Relaxed structures: P6/mmm TaB2(0001) on Ima2 Ca2Ga2O5(110)

10 cells of TaB2(0001) on 2 of Ca2Ga2O5(110), with [5-4-10] along [1-1-1]; the film is strained by +1.2% and +0.1% in the plane and −0.4% along its normal. The learned potential PET-MAD placed the film on the substrate, for up to three pairs of terminations. DFT then relaxed up to 6 Å on each side of the interface, with the rest of the substrate held and the rest of the film rigid, and the same atoms of each slab alone.

The interface (80 B, 32 Ca, 32 Ga, 80 O and 40 Ta atoms), relaxed in r2SCAN+rVV10:
264
Lattice="-2.6728 7.8013 0 -10.6912 0 0 0 0 48" pbc="T T F"
O -1.563 0.519 6.792
Ga -10.686 0.812 7.481
O -5.385 2.517 7.5
O -9.862 2.453 7.597
Ca -3.352 1.473 7.651
Ca -7.494 1.757 7.775
O -10.671 5.276 8.749
O -12.499 7.59 8.725
O -9.477 7.743 8.727
Ga -10.823 3.482 8.83
O -4.842 5.369 8.808
Ga -5.49 3.668 8.882
O -6.678 7.617 8.941
O -2.012 3.152 9.024
Ca -8.175 5.833 9.029
O -7.383 3.564 9.252
Ca -2.578 5.459 9.256
Ga -10.746 6.941 9.771
Ga -5.382 6.817 9.959
O -4.661 2.842 10.421
O -10.115 2.913 10.475
Ca -5.521 0.66 10.572
Ca -10.623 0.673 10.735
Ga -2.79 2.662 10.707
Ga -8.231 2.843 10.764
O -2.256 0.942 10.95
O -7.923 1.056 10.994
O -11.938 6.294 11.108
O -9.277 6.293 11.107
O -3.881 6.322 11.09
O -6.547 6.113 11.216
O -2.454 3.914 12.022
Ca -5.274 4.396 12.072
Ca -10.643 4.487 12.057
O -7.852 3.92 12.169
Ga -7.948 5.932 12.468
Ga -2.594 5.975 12.482
O -10.442 0.222 12.848
O -5.097 0.222 12.848
Ca -10.676 7.476 12.902
Ca -5.33 7.476 12.902
O -9.289 5.677 13.836
O -3.943 5.677 13.836
O -11.962 5.658 13.885
O -6.616 5.658 13.885
O -10.442 3.195 13.985
O -5.097 3.195 13.985
Ga -10.859 1.429 14.148
Ga -5.513 1.429 14.148
O -7.389 1.323 14.426
O -2.043 1.323 14.426
Ca -8.003 3.567 14.389
Ca -2.657 3.567 14.389
Ga -10.613 4.971 15.085
Ga -5.267 4.971 15.085
O -10.062 0.819 15.744
O -4.716 0.819 15.744
Ca -8.003 6.376 15.78
Ca -2.657 6.376 15.78
Ga -8.186 0.713 16.022
Ga -2.841 0.713 16.022
O -10.442 6.748 16.185
O -5.097 6.748 16.185
O -11.962 4.285 16.285
O -9.289 4.266 16.334
O -6.616 4.285 16.285
O -3.943 4.266 16.334
O -7.77 1.92 17.321
O -2.424 1.92 17.321
Ca -10.676 2.467 17.268
Ca -5.33 2.467 17.268
Ga -7.94 3.977 17.686
Ga -2.595 3.977 17.686
Ca -10.676 5.488 18.105
Ca -5.33 5.488 18.105
O -7.77 6.034 18.051
O -2.424 6.034 18.051
O -9.289 3.688 19.039
O -3.943 3.688 19.039
O -6.616 3.67 19.088
O -1.271 3.67 19.088
O -10.442 1.206 19.188
O -5.097 1.206 19.188
Ga -8.186 7.242 19.351
Ga -2.841 7.242 19.351
Ca -8.003 1.578 19.593
Ca -2.657 1.578 19.593
O -10.062 7.135 19.629
O -4.716 7.135 19.629
Ga -10.613 2.983 20.288
Ga -5.267 2.983 20.288
O -12.734 6.631 20.947
O -7.389 6.631 20.947
Ca -8.003 4.388 20.983
Ca -2.657 4.388 20.983
Ga -10.859 6.525 21.225
Ga -5.513 6.525 21.225
O -10.442 4.759 21.388
O -5.097 4.759 21.388
O -9.289 2.277 21.537
O -6.616 2.296 21.488
O -3.943 2.277 21.537
O -1.271 2.296 21.488
Ca -5.386 0.503 22.434
O -5.008 7.734 22.502
O -10.443 7.784 22.458
Ca -10.604 0.383 22.585
Ga -2.619 1.932 22.827
Ga -7.914 2.032 22.882
O -7.709 4.03 23.21
Ca -10.65 3.51 23.255
O -2.364 3.82 23.308
Ca -5.263 3.53 23.456
O -3.915 1.628 24.13
O -12.744 6.649 24.078
O -6.568 1.705 24.225
O -9.272 1.792 24.251
O -7.916 6.931 24.301
Ga -2.601 5.05 24.617
Ga -8.134 5.144 24.552
Ca -10.641 7.293 24.647
Ca -5.49 7.282 24.666
O -1.245 1.362 24.811
O -9.976 4.986 24.948
O -4.372 5.29 25.247
Ga -5.25 1.025 25.449
Ga -10.362 1.409 25.728
O -7.089 4.703 26.07
Ca -7.59 2.514 26.339
O -1.847 4.486 26.286
O -5.138 2.706 26.408
O -3.887 0.221 26.453
O -6.809 0.338 26.508
Ca -2.801 2.212 26.452
O -12.134 7.792 26.537
Ga -10.713 4.413 26.596
Ga -5.23 4.466 26.916
O -9.96 2.781 26.955
Ca -7.951 6.497 27.14
Ca -3.133 6.5 27.063
O -10.063 5.724 27.721
O -1.476 0.815 27.77
Ga -10.763 7.638 27.823
O -6.51 5.836 28.772
Ta -1.795 1.044 29.553
Ta -9.968 5.704 29.806
Ta -4.632 5.666 29.83
Ta -9.894 2.644 29.881
Ta -4.568 2.601 29.938
Ta -7.192 1.094 29.998
Ta -7.226 4.21 29.974
Ta -1.92 4.195 29.96
Ta -12.577 7.279 30.016
Ta -7.222 7.309 30.017
B -10.815 1.076 31.412
B -9.029 1.08 31.443
B -3.641 1.077 31.434
B -2.774 2.614 31.419
B -0.998 2.612 31.401
B -10.808 4.168 31.422
B -9.032 4.183 31.43
B -5.444 4.191 31.444
B -3.665 4.183 31.439
B -8.143 5.75 31.448
B -5.435 7.311 31.429
B -3.688 7.299 31.415
B -5.437 1.095 31.515
B -8.156 2.621 31.465
B -6.334 2.646 31.479
B -11.676 5.733 31.456
B -2.785 5.741 31.454
B -6.337 5.755 31.526
B -10.788 7.294 31.454
B -9.013 7.298 31.456
Ta -7.236 1.071 33.108
Ta -1.882 1.071 33.105
Ta -9.908 2.633 33.114
Ta -4.552 2.646 33.117
Ta -7.233 4.186 33.11
Ta -1.886 4.186 33.122
Ta -9.907 5.744 33.109
Ta -4.553 5.745 33.113
Ta -12.582 7.319 33.103
Ta -7.228 7.315 33.126
B -10.795 1.069 34.75
B -9.014 1.069 34.75
B -5.45 1.069 34.75
B -3.668 1.069 34.75
B -8.123 2.629 34.75
B -6.341 2.629 34.75
B -2.777 2.629 34.75
B -0.995 2.629 34.75
B -10.795 4.189 34.75
B -9.014 4.189 34.75
B -5.45 4.189 34.75
B -3.668 4.189 34.75
B -11.686 5.75 34.75
B -8.123 5.75 34.75
B -6.341 5.75 34.75
B -2.777 5.75 34.75
B -10.795 7.31 34.75
B -9.014 7.31 34.75
B -5.45 7.31 34.75
B -3.668 7.31 34.75
Ta -7.232 1.069 36.4
Ta -1.886 1.069 36.4
Ta -9.905 2.629 36.4
Ta -4.559 2.629 36.4
Ta -7.232 4.189 36.4
Ta -1.886 4.189 36.4
Ta -9.905 5.75 36.4
Ta -4.559 5.75 36.4
Ta -12.577 7.31 36.4
Ta -7.232 7.31 36.4
B -10.796 1.068 38.032
B -9.015 1.068 38.032
B -5.45 1.068 38.032
B -3.669 1.068 38.032
B -8.123 2.628 38.032
B -6.342 2.628 38.032
B -2.777 2.628 38.032
B -0.996 2.628 38.032
B -10.796 4.189 38.032
B -9.015 4.189 38.032
B -5.45 4.189 38.032
B -3.669 4.189 38.032
B -11.688 5.749 38.032
B -8.123 5.749 38.032
B -6.342 5.749 38.032
B -2.777 5.749 38.032
B -10.796 7.309 38.032
B -9.015 7.309 38.032
B -5.45 7.309 38.032
B -3.669 7.309 38.032
Ta -7.232 1.065 39.659
Ta -1.886 1.065 39.659
Ta -9.905 2.626 39.659
Ta -4.559 2.626 39.659
Ta -7.232 4.186 39.659
Ta -1.886 4.186 39.659
Ta -9.905 5.746 39.659
Ta -4.559 5.746 39.659
Ta -12.578 7.307 39.659
Ta -7.232 7.307 39.659
B -10.793 1.067 41.278
B -9.014 1.065 41.277
B -5.448 1.067 41.278
B -3.669 1.065 41.277
B -8.12 2.627 41.278
B -6.342 2.626 41.277
B -2.775 2.627 41.278
B -0.996 2.626 41.277
B -10.793 4.188 41.278
B -9.014 4.186 41.277
B -5.448 4.188 41.278
B -3.669 4.186 41.277
B -11.687 5.746 41.277
B -8.12 5.748 41.278
B -6.342 5.746 41.277
B -2.775 5.748 41.278
B -10.793 7.308 41.278
B -9.014 7.306 41.277
B -5.448 7.308 41.278
B -3.669 7.306 41.277

The strained slab of P6/mmm TaB2(0001) alone (80 B and 40 Ta atoms), relaxed in r2SCAN+rVV10:
120
Lattice="-2.6728 7.8013 0 -10.6912 0 0 0 0 25.6" pbc="T T F"
Ta -7.077 1.018 7.164
Ta -1.732 1.018 7.164
Ta -9.75 2.578 7.164
Ta -4.405 2.578 7.164
Ta -7.077 4.138 7.164
Ta -1.732 4.138 7.164
Ta -9.75 5.698 7.164
Ta -4.405 5.698 7.164
Ta -12.423 7.259 7.164
Ta -7.077 7.259 7.164
B -10.642 1.016 8.658
B -8.859 1.019 8.658
B -5.296 1.016 8.658
B -3.513 1.019 8.658
B -11.531 2.58 8.658
B -7.969 2.576 8.658
B -6.186 2.58 8.658
B -2.623 2.576 8.658
B -10.642 4.136 8.658
B -8.859 4.14 8.658
B -5.296 4.136 8.658
B -3.513 4.14 8.658
B -11.531 5.7 8.658
B -7.969 5.696 8.658
B -6.186 5.7 8.658
B -2.623 5.696 8.658
B -10.642 7.257 8.658
B -8.859 7.26 8.658
B -5.296 7.257 8.658
B -3.513 7.26 8.658
Ta -7.077 1.018 10.325
Ta -1.732 1.018 10.325
Ta -9.75 2.578 10.325
Ta -4.405 2.578 10.325
Ta -7.077 4.138 10.325
Ta -1.732 4.138 10.325
Ta -9.75 5.698 10.325
Ta -4.405 5.698 10.325
Ta -12.423 7.259 10.325
Ta -7.077 7.259 10.325
B -10.641 1.018 11.967
B -8.859 1.018 11.967
B -5.295 1.018 11.967
B -3.514 1.018 11.967
B -11.532 2.578 11.967
B -7.968 2.578 11.967
B -6.186 2.578 11.967
B -2.623 2.578 11.967
B -10.641 4.138 11.967
B -8.859 4.138 11.967
B -5.295 4.138 11.967
B -3.514 4.138 11.967
B -11.532 5.698 11.967
B -7.968 5.698 11.967
B -6.186 5.698 11.967
B -2.623 5.698 11.967
B -10.641 7.258 11.967
B -8.859 7.258 11.967
B -5.295 7.258 11.967
B -3.514 7.258 11.967
Ta -7.077 1.018 13.616
Ta -1.732 1.018 13.616
Ta -9.75 2.578 13.616
Ta -4.405 2.578 13.616
Ta -7.077 4.138 13.616
Ta -1.732 4.138 13.616
Ta -9.75 5.698 13.616
Ta -4.405 5.698 13.616
Ta -12.423 7.258 13.616
Ta -7.077 7.258 13.616
B -10.642 1.017 15.249
B -8.861 1.017 15.249
B -5.296 1.017 15.249
B -3.515 1.017 15.249
B -11.533 2.577 15.249
B -7.969 2.577 15.249
B -6.188 2.577 15.249
B -2.623 2.577 15.249
B -10.642 4.138 15.249
B -8.861 4.137 15.249
B -5.296 4.138 15.249
B -3.515 4.137 15.249
B -11.533 5.697 15.249
B -7.969 5.698 15.249
B -6.188 5.697 15.249
B -2.623 5.698 15.249
B -10.642 7.258 15.249
B -8.861 7.258 15.249
B -5.296 7.258 15.249
B -3.515 7.258 15.249
Ta -7.077 1.014 16.875
Ta -1.732 1.014 16.875
Ta -9.75 2.575 16.875
Ta -4.405 2.575 16.875
Ta -7.077 4.135 16.875
Ta -1.732 4.135 16.875
Ta -9.75 5.695 16.875
Ta -4.405 5.695 16.875
Ta -12.423 7.255 16.875
Ta -7.077 7.255 16.875
B -10.639 1.016 18.495
B -8.86 1.014 18.494
B -5.293 1.016 18.495
B -3.515 1.014 18.494
B -11.533 2.575 18.494
B -7.966 2.576 18.495
B -6.187 2.575 18.494
B -2.621 2.576 18.495
B -10.639 4.136 18.495
B -8.86 4.135 18.494
B -5.293 4.136 18.495
B -3.515 4.135 18.494
B -11.533 5.695 18.494
B -7.966 5.697 18.495
B -6.187 5.695 18.494
B -2.621 5.697 18.495
B -10.639 7.257 18.495
B -8.86 7.255 18.494
B -5.293 7.257 18.495
B -3.515 7.255 18.494

The interface (80 B, 32 Ca, 32 Ga, 80 O and 40 Ta atoms), relaxed in r2SCAN+rVV10:
264
Lattice="-2.6728 7.8013 0 -10.6912 0 0 0 0 48" pbc="T T F"
O -1.563 0.519 6.804
Ga -10.686 0.812 7.493
O -5.385 2.517 7.512
O -9.862 2.453 7.609
Ca -3.352 1.473 7.662
Ca -7.494 1.757 7.787
O -12.499 7.59 8.736
O -9.477 7.743 8.739
Ga -10.823 3.482 8.842
O -10.671 5.276 8.761
O -4.842 5.369 8.819
Ga -5.49 3.668 8.894
O -2.012 3.152 9.035
Ca -8.175 5.833 9.04
O -6.678 7.617 8.953
O -7.383 3.564 9.264
Ca -2.578 5.459 9.267
Ga -10.746 6.941 9.783
Ga -5.382 6.817 9.97
O -4.661 2.842 10.432
O -10.115 2.913 10.487
Ca -5.521 0.66 10.584
Ca -10.623 0.673 10.747
Ga -2.79 2.662 10.719
Ga -8.231 2.843 10.776
O -2.256 0.942 10.961
O -7.923 1.056 11.005
O -11.938 6.294 11.12
O -9.277 6.293 11.118
O -3.881 6.322 11.101
O -6.547 6.113 11.227
O -2.454 3.914 12.034
Ca -5.274 4.396 12.084
Ca -10.643 4.487 12.069
O -7.852 3.92 12.18
Ga -7.948 5.932 12.48
Ga -2.594 5.975 12.494
O -10.442 0.222 12.86
O -5.097 0.222 12.86
Ca -10.676 7.476 12.914
Ca -5.33 7.476 12.914
O -9.289 5.677 13.847
O -3.943 5.677 13.847
O -11.962 5.658 13.896
O -6.616 5.658 13.896
O -10.442 3.195 13.996
O -5.097 3.195 13.996
Ga -10.859 1.429 14.159
Ga -5.513 1.429 14.159
O -7.389 1.323 14.437
O -2.043 1.323 14.437
Ca -8.003 3.567 14.401
Ca -2.657 3.567 14.401
Ga -10.613 4.971 15.097
Ga -5.267 4.971 15.097
O -10.062 0.819 15.756
O -4.716 0.819 15.756
Ca -8.003 6.376 15.792
Ca -2.657 6.376 15.792
Ga -8.186 0.713 16.034
Ga -2.841 0.713 16.034
O -10.442 6.748 16.197
O -5.097 6.748 16.197
O -11.962 4.285 16.297
O -9.289 4.266 16.346
O -6.616 4.285 16.297
O -3.943 4.266 16.346
O -7.77 1.92 17.333
O -2.424 1.92 17.333
Ca -10.676 2.467 17.279
Ca -5.33 2.467 17.279
Ga -7.94 3.977 17.698
Ga -2.595 3.977 17.698
Ca -10.676 5.488 18.117
Ca -5.33 5.488 18.117
O -7.77 6.034 18.063
O -2.424 6.034 18.063
O -9.289 3.688 19.05
O -6.616 3.67 19.1
O -3.943 3.688 19.05
O -1.271 3.67 19.1
O -10.442 1.206 19.2
O -5.097 1.206 19.2
Ga -8.186 7.242 19.362
Ga -2.841 7.242 19.362
Ca -8.003 1.578 19.604
Ca -2.657 1.578 19.604
O -10.062 7.135 19.64
O -4.716 7.135 19.64
Ga -10.613 2.983 20.3
Ga -5.267 2.983 20.3
Ca -8.003 4.388 20.995
Ca -2.657 4.388 20.995
O -12.734 6.631 20.959
O -7.389 6.631 20.959
Ga -10.859 6.525 21.237
Ga -5.513 6.525 21.237
O -10.442 4.759 21.4
O -5.097 4.759 21.4
O -9.289 2.277 21.549
O -6.616 2.296 21.5
O -3.943 2.277 21.549
O -1.271 2.296 21.5
Ca -5.3 0.479 22.483
O -10.458 7.748 22.513
O -5.083 7.716 22.525
Ca -10.685 0.415 22.56
Ga -7.934 1.976 22.894
Ga -2.573 2.015 22.916
O -2.463 4.005 23.245
Ca -10.636 3.481 23.278
Ca -5.275 3.503 23.316
O -7.847 4.009 23.279
O -3.952 1.693 24.184
O -1.143 1.706 24.179
O -9.229 1.638 24.332
O -6.592 1.706 24.299
O -2.411 6.819 24.437
O -7.881 6.956 24.363
Ga -8.239 5.208 24.569
Ga -2.775 5.064 24.651
Ca -10.764 7.329 24.704
Ca -5.234 7.509 24.793
O -10.107 5.111 24.999
O -4.632 5.162 25.118
Ga -5.228 1.014 25.468
Ga -10.642 1.27 25.631
Ca -7.885 2.344 26.177
O -7.359 4.599 26.155
O -2.056 4.45 26.321
O -3.927 0.221 26.544
Ga -5.535 4.343 26.495
Ga -10.906 4.371 26.516
O -6.688 0.158 26.613
O -1.323 0.525 26.589
O -9.323 0.068 26.715
O -5.24 2.603 26.672
O -10.129 2.778 26.705
Ca -2.88 2.076 27.083
Ca -3.064 6.496 27.209
Ca -7.767 6.481 27.338
Ga -10.637 7.593 27.846
O -5.149 5.412 28.026
O -10.484 5.577 28.023
B -5.229 5.353 29.428
B -10.547 5.328 29.471
B -9.681 0.681 29.823
B -7.879 0.695 29.801
B -4.32 0.681 29.806
B -2.525 0.692 29.818
B -10.554 2.214 29.807
B -6.99 2.246 29.795
B -5.197 2.216 29.804
B -1.648 2.225 29.802
B -7.883 3.792 29.77
B -2.539 3.78 29.782
B -2.538 6.931 29.846
B -9.64 3.743 29.863
B -4.277 3.719 29.881
B -12.389 5.359 29.88
B -7.054 5.356 29.904
B -7.884 6.935 29.895
B -9.622 6.983 29.931
B -4.283 6.988 29.911
Ta -11.436 3.808 31.407
Ta -6.081 3.807 31.401
Ta -3.455 5.352 31.436
Ta -6.083 6.905 31.423
Ta -6.096 0.693 31.493
Ta -0.752 0.687 31.501
Ta -8.786 2.243 31.472
Ta -3.431 2.225 31.502
Ta -8.796 5.344 31.456
Ta -11.449 6.895 31.454
B -10.562 5.355 33.046
B -5.217 5.357 33.041
B -9.661 0.67 33.072
B -7.88 0.679 33.061
B -4.313 0.664 33.072
B -2.531 0.676 33.07
B -10.549 2.248 33.065
B -1.641 2.249 33.072
B -6.993 2.252 33.065
B -5.21 2.251 33.069
B -9.672 3.796 33.079
B -7.882 3.807 33.05
B -4.328 3.795 33.078
B -2.537 3.807 33.055
B -12.352 5.349 33.066
B -7.003 5.357 33.063
B -9.667 6.914 33.077
B -7.883 6.915 33.063
B -4.32 6.913 33.076
B -2.54 6.913 33.064
Ta -6.105 0.679 34.709
Ta -0.759 0.679 34.709
Ta -8.777 2.239 34.709
Ta -3.432 2.239 34.709
Ta -11.45 3.799 34.709
Ta -6.105 3.799 34.709
Ta -8.778 5.36 34.709
Ta -3.432 5.36 34.709
Ta -11.45 6.92 34.709
Ta -6.105 6.92 34.709
B -9.668 0.679 36.358
B -7.887 0.679 36.358
B -4.323 0.679 36.358
B -2.541 0.679 36.358
B -10.559 2.239 36.358
B -6.996 2.239 36.358
B -5.214 2.239 36.358
B -1.65 2.239 36.358
B -9.668 3.799 36.358
B -7.887 3.799 36.358
B -4.323 3.799 36.358
B -2.541 3.799 36.358
B -12.341 5.36 36.358
B -10.559 5.36 36.358
B -6.996 5.36 36.358
B -5.214 5.36 36.358
B -9.668 6.92 36.358
B -7.887 6.92 36.358
B -4.323 6.92 36.358
B -2.541 6.92 36.358
Ta -6.105 0.677 38.001
Ta -0.759 0.677 38.001
Ta -8.778 2.237 38.001
Ta -3.432 2.237 38.001
Ta -11.451 3.797 38.001
Ta -6.105 3.797 38.001
Ta -8.778 5.358 38.001
Ta -3.432 5.358 38.001
Ta -11.451 6.918 38.001
Ta -6.105 6.918 38.001
B -9.67 0.677 39.671
B -7.889 0.678 39.672
B -4.324 0.677 39.671
B -2.544 0.678 39.672
B -10.562 2.239 39.672
B -6.997 2.237 39.671
B -5.216 2.239 39.672
B -1.651 2.237 39.671
B -9.67 3.797 39.671
B -7.889 3.799 39.672
B -4.324 3.797 39.671
B -2.544 3.799 39.672
B -12.342 5.358 39.671
B -10.562 5.359 39.672
B -6.997 5.358 39.671
B -5.216 5.359 39.672
B -9.67 6.918 39.671
B -7.889 6.919 39.672
B -4.324 6.918 39.671
B -2.544 6.919 39.672
Ta -6.105 0.677 41.219
Ta -0.759 0.677 41.219
Ta -8.778 2.237 41.219
Ta -3.432 2.237 41.219
Ta -11.451 3.798 41.219
Ta -6.105 3.798 41.219
Ta -8.778 5.358 41.219
Ta -3.432 5.358 41.219
Ta -11.45 6.918 41.219
Ta -6.105 6.918 41.219

The strained slab of P6/mmm TaB2(0001) alone (80 B and 40 Ta atoms), relaxed in r2SCAN+rVV10:
120
Lattice="-2.6728 7.8013 0 -10.6912 0 0 0 0 25.6" pbc="T T F"
B -9.649 0.681 7.097
B -7.867 0.683 7.096
B -4.304 0.681 7.096
B -2.521 0.683 7.096
B -10.539 2.243 7.096
B -6.976 2.242 7.096
B -5.194 2.243 7.096
B -1.63 2.242 7.096
B -9.65 3.802 7.096
B -7.867 3.803 7.096
B -4.304 3.802 7.096
B -2.522 3.803 7.096
B -12.322 5.362 7.096
B -10.539 5.364 7.096
B -6.976 5.362 7.096
B -5.194 5.364 7.096
B -9.65 6.923 7.097
B -7.867 6.923 7.096
B -4.304 6.923 7.096
B -2.521 6.923 7.096
Ta -6.085 0.682 8.743
Ta -0.74 0.682 8.743
Ta -8.758 2.242 8.743
Ta -3.412 2.242 8.743
Ta -11.431 3.803 8.743
Ta -6.085 3.803 8.743
Ta -8.758 5.363 8.743
Ta -3.412 5.363 8.743
Ta -11.431 6.923 8.743
Ta -6.085 6.923 8.743
B -9.65 0.678 10.343
B -7.866 0.686 10.343
B -4.304 0.678 10.343
B -2.52 0.686 10.343
B -10.539 2.246 10.343
B -6.977 2.239 10.343
B -5.193 2.246 10.343
B -1.632 2.239 10.343
B -9.65 3.799 10.343
B -7.866 3.806 10.343
B -4.304 3.799 10.343
B -2.52 3.806 10.343
B -12.323 5.359 10.343
B -10.539 5.367 10.343
B -6.977 5.359 10.343
B -5.193 5.367 10.343
B -9.65 6.919 10.343
B -7.866 6.927 10.343
B -4.305 6.919 10.343
B -2.52 6.927 10.343
Ta -6.085 0.682 11.984
Ta -0.74 0.682 11.984
Ta -8.758 2.242 11.984
Ta -3.412 2.242 11.984
Ta -11.431 3.803 11.984
Ta -6.085 3.803 11.984
Ta -8.758 5.363 11.984
Ta -3.412 5.363 11.984
Ta -11.431 6.923 11.984
Ta -6.085 6.923 11.984
B -9.649 0.682 13.633
B -7.867 0.682 13.633
B -4.303 0.682 13.633
B -2.522 0.682 13.633
B -10.54 2.242 13.633
B -6.976 2.242 13.633
B -5.194 2.242 13.633
B -1.631 2.242 13.633
B -9.649 3.803 13.633
B -7.867 3.803 13.633
B -4.303 3.803 13.633
B -2.522 3.803 13.633
B -12.322 5.363 13.633
B -10.54 5.363 13.633
B -6.976 5.363 13.633
B -5.194 5.363 13.633
B -9.649 6.923 13.633
B -7.867 6.923 13.633
B -4.303 6.923 13.633
B -2.522 6.923 13.633
Ta -6.085 0.68 15.276
Ta -0.74 0.68 15.276
Ta -8.758 2.24 15.276
Ta -3.413 2.24 15.276
Ta -11.431 3.801 15.276
Ta -6.085 3.801 15.276
Ta -8.758 5.361 15.276
Ta -3.413 5.361 15.276
Ta -11.431 6.921 15.276
Ta -6.086 6.921 15.276
B -9.65 0.68 16.946
B -7.87 0.681 16.947
B -4.304 0.68 16.946
B -2.524 0.681 16.947
B -10.543 2.242 16.947
B -6.977 2.24 16.946
B -5.197 2.242 16.947
B -1.632 2.24 16.946
B -9.65 3.801 16.946
B -7.87 3.802 16.947
B -4.304 3.801 16.946
B -2.524 3.802 16.947
B -12.323 5.361 16.946
B -10.543 5.362 16.947
B -6.977 5.361 16.946
B -5.197 5.362 16.947
B -9.65 6.921 16.946
B -7.87 6.922 16.947
B -4.304 6.921 16.946
B -2.524 6.922 16.947
Ta -6.085 0.68 18.494
Ta -0.74 0.68 18.494
Ta -8.758 2.24 18.494
Ta -3.413 2.24 18.494
Ta -11.431 3.801 18.494
Ta -6.085 3.801 18.494
Ta -8.758 5.361 18.494
Ta -3.413 5.361 18.494
Ta -11.431 6.921 18.494
Ta -6.085 6.921 18.494
